Relaxed crystal structures

Mg5Hf3 (P4/mmm), relaxed in r2SCAN:
{"group": "P4/mmm", "cell": {"a": 3.123, "c": 18.218}, "sites": [["Mg", "1a", 0, 0, 0], ["Mg", "2g", 0, 0, 0.2502], ["Mg", "2h", 0.5, 0.5, 0.1246], ["Hf", "1b", 0, 0, 0.5], ["Hf", "2h", 0.5, 0.5, 0.3795]]}

HfGaGe (Cmcm), relaxed in r2SCAN:
{"group": "Cmcm", "cell": {"a": 3.804, "b": 14.702, "c": 3.781}, "sites": [["Hf", "4c", 0, 0.0968, 0.25], ["Ga", "4c", 0, 0.7518, 0.25], ["Ge", "4c", 0, 0.433, 0.25]]}

Mg5Hf3 (P-6m2), relaxed in r2SCAN:
{"group": "P-6m2", "cell": {"a": 3.185, "c": 20.39}, "sites": [["Mg", "1a", 0, 0, 0], ["Mg", "2h", "1/3", "2/3", 0.1257], ["Mg", "2g", 0, 0, 0.2516], ["Hf", "2h", "1/3", "2/3", 0.3788], ["Hf", "1b", 0, 0, 0.5]]}
